Relaxed point defects in Hf3Sc4O12 (P-1)

Each is one defect in a periodic cell, named by the atoms that it adds and removes. Nearby atoms may have rearranged, and its site needn't be the most stable one. Unless it was free, the lattice is the bulk crystal's, which may come from another functional.

Sc in place of one O atom (Hf18O71Sc25, charge -1, atomic moments summing to 1.5 μB), loosely relaxed in r2SCAN:
114
Lattice="6.1869 7.2002 -5.9115 -8.2285 4.8422 5.935 3.1218 3.6637 11.8562" pbc="T T T"
O 5.351 7.287 -4.021
O 3.328 5.59 -3.357
O 4.017 9.069 -2.445
Hf 5.958 8.223 -2.227
Sc 1.854 5.569 -1.802
O 2.133 3.661 -1.111
O 1.148 9.693 -1.026
Sc 2.875 8.525 -0.787
O 3.248 6.482 -0.551
O 0.286 1.981 -0.418
O -0.699 8.037 -0.342
O 5.542 7.992 -0.262
Hf 5.155 6.01 0.026
O 3.793 10.033 0.369
O 0.916 5.649 0.475
O -0.145 11.56 0.586
Sc 1.049 3.575 0.737
Sc 6.457 9.506 0.802
Sc 0.206 9.512 0.885
O 1.978 8.361 1.131
O 4.393 6.126 1.936
O -1.792 6.225 1.917
Sc 2.219 6.449 1.892
Hf -1.957 3.612 2.316
Hf -3.024 9.701 2.313
Hf 3.226 9.662 2.318
O 0.028 2.825 2.425
O -3.834 4.431 2.53
O 2.287 4.492 2.533
O -0.999 9.005 2.504
O 5.243 8.953 2.471
O 1.346 10.437 2.555
Sc 2.042 2.487 3.17
O 0.738 6.488 3.425
O -3.156 7.933 3.48
O 3.08 7.901 3.476
O -0.26 12.459 3.461
Hf -1.139 7.229 3.64
Hf 5.099 7.177 3.65
O -1.359 4.69 3.989
O 3.894 10.64 4.043
O -2.341 10.758 4.026
Sc -5.308 4.369 4.102
Sc 6.035 10.398 4.056
Sc -0.157 10.476 4.103
Sc 0.799 4.514 4.377
O 6.295 8.519 4.846
O 0.058 8.56 4.853
Sc -4.349 7.382 5.149
Sc 1.832 7.47 5.098
O -4.012 5.294 5.491
O 2.179 5.512 5.544
O 1.213 11.211 5.465
O -1.691 6.811 5.583
O 4.558 6.78 5.581
Hf -2.05 4.817 5.91
Hf 4.076 4.772 5.863
Hf 9.282 10.855 5.949
Hf 3.164 10.819 5.953
O -3.361 8.847 6.249
O 2.829 8.836 6.336
O -0.071 4.381 6.39
O -1.145 10.44 6.503
O 5.07 10.383 6.503
Sc 5.347 8.308 6.774
Sc -0.856 8.379 6.767
O 0.018 13.257 7.008
O -5.302 7.224 7.075
O 0.893 7.248 7.053
Sc -4.851 5.23 7.649
Sc 1.259 5.324 7.726
O 3.381 4.916 7.842
Sc 0.237 11.325 7.765
Sc 6.356 11.302 7.804
O -2.714 4.94 7.858
O 2.393 11.048 7.865
Hf -3.948 8.634 8.227
Hf 2.155 8.492 8.257
O 1.332 3.264 8.443
O -1.941 7.819 8.433
O 4.18 7.762 8.418
O 0.315 9.323 8.479
O -0.247 5.252 9.301
O -4.114 6.717 9.344
O -1.248 11.3 9.321
O 2.03 6.713 9.351
O 4.889 11.259 9.362
O 1.018 12.778 9.397
Hf 4.063 5.989 9.525
Hf -2.102 6.052 9.515
Hf 3.039 12.047 9.583
O 2.821 9.521 9.945
O -3.273 9.587 9.936
Sc -1.164 9.252 10.043
O -0.895 7.339 10.784
Sc 0.869 6.16 11.019
Sc -0.162 12.215 11.03
Sc -4.963 6.113 11.216
O 1.18 4.112 11.267
O 0.169 10.166 11.317
O -2.739 5.63 11.456
Hf 2.08 9.717 11.869
O 1.82 7.69 12.237
O 0.705 13.707 12.222
O -4.111 7.619 12.39
O -2.137 9.269 12.374
Sc -1.896 7.218 12.7
O -0.055 5.999 12.941
O -1.09 12.039 12.968
Sc -0.822 10.138 13.704
Hf -5.006 7.362 14.211
O -2.956 6.601 14.426
O -2.289 10.068 15.275
O -4.324 8.345 15.895

Sc in place of one O atom (Hf18O71Sc25, charge -3), loosely relaxed in r2SCAN:
114
Lattice="6.1869 7.2002 -5.9115 -8.2285 4.8422 5.935 3.1218 3.6637 11.8562" pbc="T T T"
O 5.344 7.265 -4.011
O 3.32 5.577 -3.349
O 4.003 9.069 -2.443
Hf 5.952 8.238 -2.197
Sc 1.843 5.553 -1.801
O 2.145 3.643 -1.146
O 1.153 9.714 -1.023
Sc 2.868 8.515 -0.782
O 3.243 6.467 -0.549
O 0.281 1.98 -0.425
O -0.667 8.035 -0.344
O 5.521 7.992 -0.23
Hf 5.156 6.017 0.034
O 3.777 10.032 0.34
O 0.918 5.65 0.473
O -0.174 11.568 0.64
Sc 1.088 3.564 0.743
Sc 6.521 9.532 0.743
Sc 0.222 9.525 0.905
O 1.984 8.364 1.136
O 4.387 6.114 1.948
O -1.792 6.229 1.903
Sc 2.217 6.431 1.893
Hf -1.932 3.606 2.301
Hf -3.02 9.706 2.311
Hf 3.232 9.689 2.306
O 0.008 2.781 2.373
O -3.824 4.437 2.51
O -1.01 8.999 2.494
O 5.244 8.965 2.458
O 2.264 4.488 2.606
O 1.339 10.411 2.605
Sc 2.03 2.468 3.164
O 0.728 6.52 3.417
O -3.162 7.933 3.47
O 3.079 7.917 3.477
O -0.27 12.454 3.529
Hf -1.158 7.218 3.643
Hf 5.087 7.202 3.644
O -1.352 4.708 3.973
Sc 6.031 10.402 4.043
O -2.359 10.747 4.036
Sc -5.29 4.381 4.067
Sc -0.165 10.492 4.121
O 3.889 10.607 4.063
Sc 0.836 4.527 4.409
O 6.291 8.53 4.847
O 0.004 8.563 4.861
Sc 1.798 7.521 5.077
Sc -4.33 7.378 5.178
O -4.022 5.284 5.471
O 2.197 5.621 5.545
O 1.214 11.198 5.502
O -1.722 6.802 5.586
O 4.589 6.767 5.573
Hf 4.04 4.746 5.85
Hf -2.067 4.801 5.893
Hf 3.164 10.827 5.968
Hf 9.282 10.855 5.954
O -3.311 8.843 6.248
O 2.819 8.835 6.344
O -0.089 4.415 6.391
O 5.063 10.371 6.532
O -1.145 10.464 6.515
Sc 5.34 8.294 6.772
Sc -0.888 8.393 6.773
O 0.038 13.258 7.016
O -5.316 7.26 7.081
O 0.859 7.255 7.059
Sc -4.865 5.241 7.688
Sc 1.265 5.293 7.688
O 3.401 4.858 7.833
Sc 0.259 11.335 7.77
Sc 6.359 11.294 7.81
O -2.689 4.891 7.87
O 2.411 11.065 7.886
Hf -3.964 8.636 8.219
Hf 2.134 8.456 8.251
O 4.168 7.733 8.399
O -1.945 7.824 8.441
O 1.333 3.256 8.494
O 0.316 9.332 8.487
O -0.252 5.247 9.307
O -4.125 6.708 9.335
O 2.035 6.672 9.329
O -1.261 11.307 9.321
O 4.879 11.253 9.377
O 1.022 12.795 9.399
Hf 4.069 5.971 9.527
Hf -2.108 6.057 9.5
Hf 3.042 12.087 9.586
O 2.814 9.467 9.944
O -3.298 9.559 9.94
Sc -1.187 9.264 10.07
O -0.876 7.347 10.774
Sc 0.864 6.149 11.008
Sc -0.173 12.231 11.011
Sc -4.96 6.128 11.213
O 1.171 4.106 11.284
O 0.183 10.192 11.302
O -2.699 5.612 11.443
Hf 2.087 9.714 11.857
O 1.788 7.698 12.21
O 0.699 13.707 12.211
O -2.107 9.284 12.325
O -3.998 7.594 12.379
Sc -1.878 7.228 12.68
O -0.045 5.988 12.942
O -1.088 12.047 12.96
Sc -0.818 10.143 13.684
Hf -5 7.404 14.169
O -2.942 6.617 14.429
O -2.286 10.063 15.237
O -4.31 8.348 15.903

Sc in place of one O atom (Hf18O71Sc25, charge +2, atomic moments summing to 0.8 μB), loosely relaxed in r2SCAN:
114
Lattice="6.1869 7.2002 -5.9115 -8.2285 4.8422 5.935 3.1218 3.6637 11.8562" pbc="T T T"
O 5.34 7.229 -4.029
O 3.32 5.602 -3.375
O 4.03 9.035 -2.451
Hf 5.912 8.153 -2.254
Sc 1.876 5.578 -1.826
O 2.11 3.67 -1.067
O 1.145 9.683 -1.043
Sc 2.862 8.525 -0.778
O 3.251 6.487 -0.563
O 0.252 1.976 -0.425
O -0.702 8.025 -0.354
O 5.52 8.023 -0.28
Hf 5.156 6.023 0.031
Hf -1.038 6.061 0.043
O 3.737 10.05 0.428
O -0.125 11.562 0.491
O 0.907 5.606 0.576
Sc 0.945 3.563 0.677
Sc 0.172 9.504 0.844
Sc 6.428 9.473 0.895
O 1.936 8.312 1.151
O 4.373 6.073 1.945
O -1.769 6.231 1.963
Sc 2.195 6.435 1.952
Hf -1.996 3.598 2.337
Hf 3.188 9.588 2.347
Hf -3.024 9.732 2.297
O 0.056 2.752 2.419
O -3.832 4.43 2.544
O 5.218 8.908 2.486
O -0.986 9.047 2.52
O 1.345 10.484 2.497
O 2.341 4.431 2.729
Sc 2.015 2.425 3.096
O -0.271 12.484 3.405
O 0.731 6.432 3.487
O 3.065 7.841 3.483
O -3.145 7.966 3.495
Hf -1.122 7.293 3.638
Hf 5.103 7.145 3.681
O -1.341 4.58 4.029
O 3.852 10.642 4.012
O -2.32 10.791 4.034
Sc -5.344 4.368 4.112
Sc 5.993 10.391 4.108
Sc -0.132 10.458 4.076
Sc 0.745 4.535 4.418
O 6.292 8.495 4.85
O 0.122 8.574 4.85
Sc -4.351 7.406 5.109
Sc 1.876 7.417 5.155
O 1.206 11.238 5.422
O -4.011 5.315 5.49
O 2.189 5.388 5.558
O -1.651 6.81 5.56
O 4.504 6.822 5.617
Hf -2.046 4.825 5.935
Hf 3.142 10.809 5.939
Hf 9.263 10.84 5.915
O 2.814 8.841 6.347
O -3.375 8.858 6.26
O -0.078 4.331 6.393
O 5.069 10.389 6.44
O -1.152 10.424 6.52
Sc 5.357 8.325 6.787
Sc -0.813 8.371 6.766
O -0.012 13.24 7.002
O -5.288 7.213 7.1
O 0.914 7.216 7.052
Sc -4.818 5.184 7.498
O -2.745 5.099 7.845
Sc 1.258 5.309 7.761
Sc 0.219 11.312 7.794
Sc 6.331 11.297 7.769
O 3.382 4.95 7.873
O 2.377 11.035 7.857
Hf -3.896 8.693 8.224
Hf 2.167 8.5 8.28
O 4.192 7.769 8.432
O -1.97 7.871 8.438
O 1.304 3.251 8.457
O 0.315 9.302 8.493
O -0.273 5.256 9.326
O -1.245 11.281 9.342
O 4.886 11.261 9.338
O 2.022 6.718 9.365
O -4.156 6.889 9.435
O 1.009 12.77 9.389
Hf 4.062 5.998 9.527
Hf -2.1 6.091 9.537
Hf 3.034 12.042 9.563
O 2.84 9.51 9.979
O -3.277 9.628 9.979
Sc -1.141 9.258 10.062
O -0.906 7.347 10.795
Sc 0.873 6.158 11.022
Sc -0.15 12.21 11.042
Sc -4.976 6.097 11.23
O 1.166 4.109 11.285
O 0.166 10.152 11.37
O -2.788 5.646 11.453
Hf -4.072 9.685 11.893
O 0.752 13.693 12.218
O -4.233 7.671 12.342
O 1.846 7.679 12.279
O -2.136 9.27 12.429
Sc -1.888 7.208 12.714
O -0.076 6.008 12.942
O -1.076 12.052 12.978
Sc -0.79 10.156 13.728
Hf -5.03 7.353 14.21
O -2.985 6.614 14.399
O -2.28 10.085 15.299
O -4.348 8.353 15.876

Sc in place of one O atom (Hf18O71Sc25, charge +4, atomic moments summing to 0.5 μB), loosely relaxed in r2SCAN:
114
Lattice="6.1869 7.2002 -5.9115 -8.2285 4.8422 5.935 3.1218 3.6637 11.8562" pbc="T T T"
O 5.305 7.206 -4.046
O 3.309 5.603 -3.368
O 4.023 9.034 -2.449
Hf 5.828 8.06 -2.303
Sc 1.872 5.59 -1.817
O 2.101 3.671 -1.042
O 1.112 9.711 -1.038
Sc 2.814 8.562 -0.764
O 3.247 6.536 -0.534
O 0.245 1.977 -0.403
O -0.713 8.022 -0.365
O 5.566 8.06 -0.307
Hf 5.157 6.046 0.029
Hf -1.037 6.068 0.043
O -1.228 3.993 0.487
O 3.729 10.056 0.456
O -0.143 11.596 0.511
O 0.915 5.607 0.567
Sc 0.94 3.579 0.658
Sc 0.108 9.525 0.848
Sc 6.373 9.452 1.006
O 1.886 8.347 1.166
O 4.389 6.077 1.947
Sc 2.21 6.472 1.904
O -1.772 6.248 1.957
Hf -3.042 9.705 2.284
Hf -2.027 3.602 2.354
Hf 3.144 9.606 2.373
O -3.83 4.433 2.543
O 5.19 8.918 2.524
O -0.994 9.064 2.549
O 1.318 10.556 2.526
O 0.144 2.716 2.59
O 2.362 4.392 2.692
O 0.749 6.421 3.46
O 3.064 7.84 3.468
O -3.143 7.958 3.493
Hf -1.111 7.292 3.629
Hf 5.107 7.144 3.706
O -0.349 12.616 3.715
O -1.314 4.598 4.003
O 3.837 10.675 4.013
O -2.361 10.792 4.02
Sc -5.347 4.379 4.081
Sc -0.153 10.443 4.144
Sc 5.976 10.392 4.152
Sc 0.78 4.56 4.311
O 0.156 8.562 4.847
O 6.293 8.479 4.858
Sc -4.341 7.416 5.077
Sc 1.922 7.39 5.161
O -3.972 5.303 5.449
O 2.204 5.341 5.507
O 1.215 11.215 5.459
O -1.633 6.81 5.553
O 4.461 6.834 5.622
Hf -1.992 4.819 5.919
Hf 9.257 10.829 5.884
Hf 3.147 10.787 5.957
O -0.033 4.251 6.327
O -3.41 8.889 6.255
O 2.823 8.832 6.363
O 5.082 10.373 6.41
O -1.144 10.411 6.467
Sc -0.777 8.35 6.759
Sc 5.349 8.311 6.798
O 0.933 7.182 7.044
O -0.033 13.254 6.962
O -5.303 7.17 7.089
Sc -4.738 5.161 7.382
O -2.702 5.134 7.815
Sc 1.252 5.284 7.759
Sc 0.221 11.306 7.776
Sc 6.29 11.293 7.754
O 3.368 4.943 7.869
O 2.381 11.041 7.865
Hf -3.835 8.764 8.231
Hf 2.172 8.48 8.293
O 4.196 7.753 8.444
O -1.986 7.87 8.425
O 1.289 3.234 8.48
O 0.314 9.292 8.469
Sc -6.128 7.224 8.93
O -0.267 5.247 9.323
O -1.24 11.281 9.323
O 4.873 11.271 9.339
O 2.02 6.702 9.372
O 0.998 12.781 9.367
Hf 4.054 5.988 9.532
Hf -2.08 6.078 9.536
O -4.173 6.911 9.461
Hf 3.021 12.063 9.555
O 2.837 9.479 9.988
O -3.254 9.659 9.983
Sc -1.117 9.258 10.054
O -0.904 7.34 10.784
Sc 0.883 6.154 11.028
Sc -0.14 12.207 11.028
Sc -4.934 6.041 11.245
O 1.159 4.116 11.295
O 0.164 10.144 11.37
O -2.809 5.644 11.455
Hf -4.06 9.69 11.906
O 0.786 13.679 12.221
O -4.278 7.679 12.309
O -2.137 9.259 12.435
Sc -1.885 7.204 12.702
O -0.087 6.011 12.943
O -1.078 12.049 12.97
Sc -0.785 10.158 13.716
Hf -5.041 7.363 14.197
O -2.995 6.635 14.381
O -2.278 10.098 15.298
O -4.351 8.37 15.865

Sc in place of one O atom (Hf18O71Sc25, charge -2, atomic moments summing to 0.9 μB), loosely relaxed in r2SCAN:
114
Lattice="6.1869 7.2002 -5.9115 -8.2285 4.8422 5.935 3.1218 3.6637 11.8562" pbc="T T T"
O 5.336 7.239 -4.02
O 3.314 5.575 -3.35
O 4.008 9.057 -2.448
Hf 5.951 8.221 -2.217
Sc 1.845 5.558 -1.802
O 2.132 3.645 -1.12
O 1.16 9.712 -1.019
Sc 2.876 8.515 -0.784
O 3.24 6.469 -0.552
O 0.272 1.984 -0.434
O -0.664 8.032 -0.346
O 5.513 7.994 -0.243
Hf 5.147 6.012 0.034
O 3.77 10.04 0.352
O 0.919 5.64 0.466
O -0.158 11.57 0.626
Sc 1.054 3.562 0.734
Sc 6.494 9.513 0.762
Sc 0.213 9.524 0.891
O 1.98 8.361 1.132
O 4.37 6.123 1.944
O -1.785 6.245 1.909
Sc 2.205 6.448 1.9
Hf -1.937 3.595 2.313
Hf -3.025 9.721 2.308
Hf 3.233 9.675 2.312
O 0.015 2.759 2.359
O -3.817 4.439 2.514
O 2.248 4.498 2.545
O -1.003 9.017 2.498
O 5.236 8.962 2.467
O 1.346 10.432 2.572
Sc 2.03 2.485 3.185
O 0.731 6.521 3.427
O -3.161 7.943 3.474
O 3.076 7.915 3.478
O -0.271 12.453 3.474
Hf -1.148 7.24 3.636
Hf 5.093 7.19 3.645
O -1.346 4.68 3.977
Sc 6.038 10.397 4.043
O -2.347 10.742 4.043
Sc -5.283 4.378 4.078
Sc -0.162 10.49 4.113
O 3.892 10.627 4.051
Sc 0.846 4.537 4.413
O 6.29 8.527 4.845
O 0.022 8.576 4.862
Sc -4.335 7.385 5.148
Sc 1.805 7.509 5.09
O -4.016 5.303 5.483
O 1.211 11.214 5.485
O 2.191 5.603 5.573
O -1.711 6.812 5.572
O 4.576 6.769 5.568
Hf 4.04 4.739 5.838
Hf -2.051 4.811 5.89
Hf 3.162 10.827 5.962
Hf 9.286 10.855 5.957
O -3.354 8.84 6.262
O 2.816 8.84 6.347
O -0.078 4.401 6.399
O 5.061 10.372 6.52
O -1.153 10.456 6.519
Sc 5.338 8.292 6.77
Sc -0.887 8.389 6.778
O 0.04 13.266 7.016
O -5.312 7.236 7.072
O 0.858 7.256 7.064
Sc -4.858 5.238 7.681
Sc 1.257 5.311 7.71
O 3.385 4.86 7.834
Sc 0.248 11.334 7.77
Sc 6.354 11.288 7.808
O -2.703 4.925 7.853
O 2.403 11.076 7.875
Hf -3.971 8.627 8.248
Hf 2.134 8.465 8.259
O 4.17 7.731 8.404
O -1.951 7.81 8.443
O 1.34 3.264 8.472
O 0.316 9.334 8.489
O -0.245 5.244 9.31
O -4.118 6.681 9.335
O 2.033 6.679 9.33
O -1.254 11.306 9.324
O 4.881 11.253 9.374
O 1.025 12.794 9.405
Hf -2.097 6.045 9.509
Hf 4.07 5.965 9.514
Hf 3.047 12.081 9.58
O 2.814 9.474 9.945
O -3.279 9.571 9.933
Sc -1.175 9.26 10.07
O -0.873 7.338 10.776
Sc 0.878 6.147 11.017
Sc -0.173 12.23 11.017
Sc -4.948 6.138 11.227
O 1.178 4.102 11.28
O 0.179 10.188 11.319
O -2.709 5.622 11.45
Hf 2.086 9.718 11.863
O 1.808 7.696 12.228
O 0.719 13.702 12.208
O -2.111 9.271 12.328
O -4.028 7.6 12.407
Sc -1.875 7.223 12.688
O -0.043 5.986 12.941
O -1.085 12.051 12.961
Sc -0.814 10.143 13.672
Hf -4.998 7.391 14.202
O -2.935 6.618 14.437
O -2.281 10.066 15.244
O -4.303 8.353 15.906

Hf in place of one O atom (Hf19O71Sc24, charge +2, atomic moments summing to 1.7 μB), loosely relaxed in r2SCAN:
114
Lattice="6.1869 7.2002 -5.9115 -8.2285 4.8422 5.935 3.1218 3.6637 11.8562" pbc="T T T"
O 5.32 7.201 -4.048
O 3.318 5.598 -3.385
O 4.028 9.034 -2.465
Hf 5.864 8.105 -2.257
Sc 1.883 5.58 -1.845
O 2.123 3.672 -1.087
O 1.157 9.684 -1.052
Sc 2.867 8.522 -0.785
O 3.254 6.476 -0.564
O 0.27 1.981 -0.436
O -0.682 8.021 -0.359
O 5.505 8.016 -0.275
Hf 5.165 6.022 0.026
Hf -1.028 6.057 0.037
O 3.742 10.052 0.41
O -0.11 11.571 0.469
O 0.914 5.594 0.575
Sc 0.989 3.555 0.668
Sc 0.186 9.511 0.832
Sc 6.442 9.474 0.876
O 1.951 8.315 1.136
O 4.383 6.052 1.943
Sc 2.2 6.444 1.936
O -1.765 6.229 1.957
Hf -1.994 3.603 2.328
Hf 3.2 9.601 2.331
Hf -3.023 9.735 2.278
O 0.068 2.721 2.394
O -3.827 4.433 2.535
O 5.231 8.91 2.472
O -0.985 9.052 2.502
O 1.354 10.476 2.483
O 2.351 4.44 2.72
Hf 1.992 2.441 3.188
O -0.319 12.446 3.254
O 0.738 6.481 3.454
O 3.079 7.851 3.474
O -3.144 7.968 3.482
Hf -1.121 7.3 3.626
Hf 5.11 7.159 3.673
O -1.355 4.576 4.019
Sc -0.124 10.462 4.041
O 3.87 10.644 4.002
O -2.324 10.774 4.033
Sc -5.336 4.375 4.119
Sc 6.011 10.398 4.089
Sc 0.729 4.599 4.429
O 6.299 8.505 4.84
O 0.11 8.59 4.845
Sc -4.336 7.409 5.09
Sc 1.865 7.432 5.138
O 1.218 11.234 5.376
O -4.008 5.34 5.483
O -1.641 6.81 5.547
O 2.204 5.414 5.571
O 4.526 6.827 5.607
Hf -2.051 4.831 5.929
Hf 3.146 10.805 5.925
Hf 9.273 10.844 5.911
O -3.325 8.85 6.252
O 2.818 8.839 6.336
O -0.085 4.33 6.407
O 5.072 10.388 6.432
O -1.145 10.44 6.529
Sc 5.362 8.331 6.778
Sc -0.824 8.378 6.757
O 0.908 7.229 7.043
O 0 13.237 7.023
O -5.281 7.271 7.101
Sc -4.845 5.211 7.53
Sc 1.263 5.318 7.743
O -2.754 5.087 7.846
O 2.374 11.03 7.845
Sc 0.216 11.309 7.815
Sc 6.327 11.298 7.755
O 3.39 4.95 7.872
Hf -3.882 8.701 8.201
Hf 2.163 8.506 8.272
O 1.317 3.258 8.446
O 4.191 7.774 8.418
O -1.986 7.863 8.434
O 0.31 9.298 8.5
O -0.266 5.262 9.315
O 4.891 11.259 9.329
O 2.029 6.723 9.353
O -4.175 6.858 9.425
O -1.246 11.277 9.35
O 1.018 12.766 9.393
Hf 4.07 6.007 9.513
Hf -2.086 6.077 9.533
Hf 3.041 12.039 9.555
O 2.847 9.509 9.972
O -3.286 9.611 9.975
Sc -1.141 9.257 10.076
O -0.898 7.349 10.787
Sc 0.882 6.167 11.014
Sc -0.145 12.212 11.037
O 1.178 4.118 11.271
Sc -4.925 6.088 11.303
O 0.177 10.157 11.367
O -2.746 5.64 11.453
Hf -4.06 9.7 11.895
O 0.766 13.692 12.202
O 1.854 7.677 12.273
O -4.204 7.685 12.361
O -2.119 9.276 12.409
Sc -1.874 7.209 12.714
O -0.068 6.008 12.934
O -1.069 12.056 12.968
Sc -0.782 10.157 13.719
Hf -5.021 7.356 14.223
O -2.975 6.61 14.396
O -2.276 10.086 15.284
O -4.338 8.351 15.877

Hf in place of one O atom (Hf19O71Sc24, charge +4), loosely relaxed in r2SCAN:
114
Lattice="6.1869 7.2002 -5.9115 -8.2285 4.8422 5.935 3.1218 3.6637 11.8562" pbc="T T T"
O 5.298 7.199 -4.047
O 3.311 5.608 -3.396
O 4.039 9.049 -2.46
Hf 5.794 8.045 -2.284
Sc 1.894 5.602 -1.849
O 2.126 3.686 -1.056
O 1.125 9.692 -1.042
Sc 2.825 8.558 -0.779
O 3.279 6.531 -0.584
O 0.269 1.982 -0.426
O -0.706 8.027 -0.359
O 5.57 8.032 -0.289
Hf 5.166 6.036 0.038
Hf -1.034 6.08 0.035
O 3.736 10.053 0.426
O -1.221 4.004 0.452
O -0.121 11.586 0.464
Sc 0.927 3.609 0.6
O 0.924 5.627 0.56
Sc 0.133 9.517 0.836
Sc 6.426 9.465 0.952
O 1.917 8.332 1.153
O 4.372 6.056 1.946
Sc 2.196 6.472 1.933
O -1.764 6.195 1.968
Hf -2.028 3.637 2.335
Hf 3.177 9.61 2.348
Hf -3.039 9.714 2.272
O 0.151 2.679 2.486
O -3.835 4.437 2.542
O 5.21 8.923 2.496
O -0.989 9.054 2.529
O 1.331 10.525 2.494
O 2.343 4.371 2.697
O -0.367 12.534 3.429
O 0.757 6.431 3.467
O 3.075 7.856 3.47
O -3.131 7.955 3.472
Hf -1.102 7.288 3.621
Hf 5.113 7.163 3.69
O -1.291 4.551 4.016
O 3.85 10.699 3.992
O -2.353 10.789 4.025
Sc -5.354 4.371 4.103
Sc -0.136 10.431 4.101
Sc 5.991 10.398 4.123
Sc 0.786 4.573 4.419
O 6.297 8.496 4.846
O 0.144 8.567 4.843
Sc -4.314 7.411 5.064
Sc 1.906 7.414 5.154
O -3.969 5.311 5.443
O 1.212 11.261 5.379
O -1.636 6.806 5.534
O 2.217 5.385 5.553
O 4.493 6.836 5.609
Hf -1.999 4.818 5.913
Hf 3.129 10.801 5.93
Hf 9.259 10.842 5.892
O -3.352 8.875 6.244
O 2.821 8.843 6.349
O -0.045 4.295 6.379
O 5.065 10.388 6.395
O -1.132 10.418 6.485
Sc 5.349 8.329 6.784
Sc -0.795 8.352 6.761
O 0.926 7.209 7.043
O -0.01 13.243 7.005
O -5.225 7.211 7.091
Sc -4.747 5.138 7.389
Sc 6.294 11.305 7.719
O -2.717 5.108 7.816
Sc 1.271 5.311 7.764
O 2.359 11.036 7.842
Sc 0.206 11.301 7.81
O 3.387 4.964 7.872
Hf -3.825 8.752 8.209
Hf 2.165 8.503 8.285
O -2.003 7.843 8.427
O 4.196 7.775 8.436
O 1.309 3.25 8.47
O 0.302 9.286 8.493
Hf -6.175 7.204 8.917
O -0.258 5.258 9.323
O -1.249 11.274 9.34
O 4.884 11.277 9.314
O 2.03 6.725 9.368
O 1.006 12.769 9.386
Hf -2.079 6.046 9.541
Hf 4.071 6.005 9.513
O -4.213 6.878 9.457
Hf 3.027 12.04 9.549
O 2.846 9.517 9.978
O -3.273 9.63 9.978
Sc -1.132 9.252 10.087
O -0.91 7.334 10.783
Sc 0.877 6.169 11.016
Sc -0.145 12.212 11.034
O 1.163 4.125 11.294
Sc -4.926 6.103 11.311
O 0.173 10.152 11.377
O -2.787 5.651 11.464
Hf -4.048 9.702 11.907
O 0.783 13.69 12.213
O -4.217 7.688 12.365
O -2.114 9.271 12.406
Sc -1.892 7.207 12.71
O -0.069 6.029 12.938
O -1.075 12.055 12.967
Sc -0.782 10.16 13.714
Hf -5.03 7.353 14.23
O -2.984 6.617 14.4
O -2.273 10.097 15.293
O -4.352 8.366 15.872

Hf in place of one O atom (Hf19O71Sc24, charge +6), loosely relaxed in r2SCAN:
114
Lattice="6.1869 7.2002 -5.9115 -8.2285 4.8422 5.935 3.1218 3.6637 11.8562" pbc="T T T"
O 5.393 7.328 -3.997
O 3.395 5.591 -3.363
Hf 6.13 8.36 -2.444
Sc 1.956 5.575 -1.78
O 1.174 9.628 -1.051
O 2.157 3.626 -1.006
Sc 2.94 8.614 -0.866
O 3.331 6.624 -0.549
O 5.751 8.148 -0.463
O -0.723 8.002 -0.346
O 0.493 1.903 -0.238
Hf 5.258 6.219 -0.158
Hf -0.998 6.043 -0.01
O 0.97 5.686 0.429
O 3.932 10.015 0.365
O -0.104 11.456 0.372
Sc 1.021 3.658 0.731
Sc 0.205 9.423 0.812
Sc 6.347 9.568 0.924
O 2.054 8.418 1.131
Sc 2.292 6.505 1.803
O -1.733 6.116 1.907
O 4.489 6.313 1.925
O 2.548 4.423 2.234
Hf -1.967 3.707 2.298
Hf -2.984 9.649 2.339
Hf 3.211 9.765 2.283
O -3.836 4.44 2.538
O -0.929 8.902 2.506
O 1.314 10.49 2.469
O 0.279 3.062 2.638
O 5.209 9.152 2.578
O -2.004 1.96 3.409
O 0.846 6.358 3.426
O -3.081 7.845 3.432
O 3.096 8.052 3.522
Hf -1.074 7.144 3.631
Hf 5.112 7.376 3.672
Sc -0.044 10.258 3.949
O -1.344 4.777 3.992
O -2.07 10.843 3.972
O 3.849 11.001 4.142
Sc -5.4 4.343 4.19
Sc 6.013 10.476 4.176
Sc 0.693 4.49 4.35
O 1.58 2.585 4.881
O 0.193 8.47 4.851
O 6.325 8.53 4.878
Sc 2.006 7.283 5.104
Sc -4.256 7.396 5.077
O -4.007 5.277 5.45
O 2.202 5.267 5.476
O 4.484 6.695 5.479
O 1.062 11.097 5.468
O -1.705 6.858 5.606
Sc 0.879 13.102 5.61
Hf -2.061 4.845 5.883
O -3.601 9.131 5.881
Hf 3.06 10.603 5.991
Hf 9.275 10.831 5.957
O -0.075 4.382 6.348
O 2.886 8.738 6.429
O 5.019 10.372 6.48
Sc -0.609 8.231 6.78
Sc 5.356 8.277 6.842
O -1.478 10.149 6.92
O 1.059 7.126 7.059
O -0.248 13.077 7.248
Sc -4.874 5.131 7.428
O -4.556 7.191 7.361
O 2.394 11.379 7.686
O -2.777 4.851 7.789
O 3.437 4.989 7.826
Sc 1.333 5.227 7.754
Sc 6.377 11.303 7.753
Hf -3.429 9.097 7.853
Sc 0.092 11.171 8.017
O -1.934 7.76 8.357
Hf 2.239 8.314 8.387
O 1.327 3.254 8.468
O 4.255 7.714 8.505
O 0.406 9.198 8.601
O -6.333 5.64 8.899
Hf -5.416 7.518 9.19
O -0.193 5.26 9.289
O 4.968 11.269 9.316
Hf -2.097 5.948 9.362
O 2.084 6.634 9.488
O -1.439 11.048 9.526
O 0.964 12.637 9.475
Hf 4.118 5.905 9.616
Hf 3.094 11.975 9.573
O -3.81 8.9 9.902
O 2.883 9.63 9.866
O -3.993 6.249 9.979
Sc -1.159 9.088 10.251
O -1.196 7.073 10.885
Sc 0.78 6.147 11.054
Sc -0.164 12.144 11.133
O 1.155 4.16 11.387
O 0.177 10.046 11.389
Hf -4.111 9.561 11.875
O 1.94 7.626 12.244
O -2.124 9.204 12.286
O 0.717 13.671 12.291
O -4.26 7.445 12.456
Sc -1.884 7.227 12.903
O -0.083 6.056 12.982
O -1.104 12 13.002
Sc -0.776 10.121 13.731
Hf -5.073 7.211 14.334
O -3.003 6.635 14.527
O -2.247 10.047 15.296
O -4.43 8.413 15.869
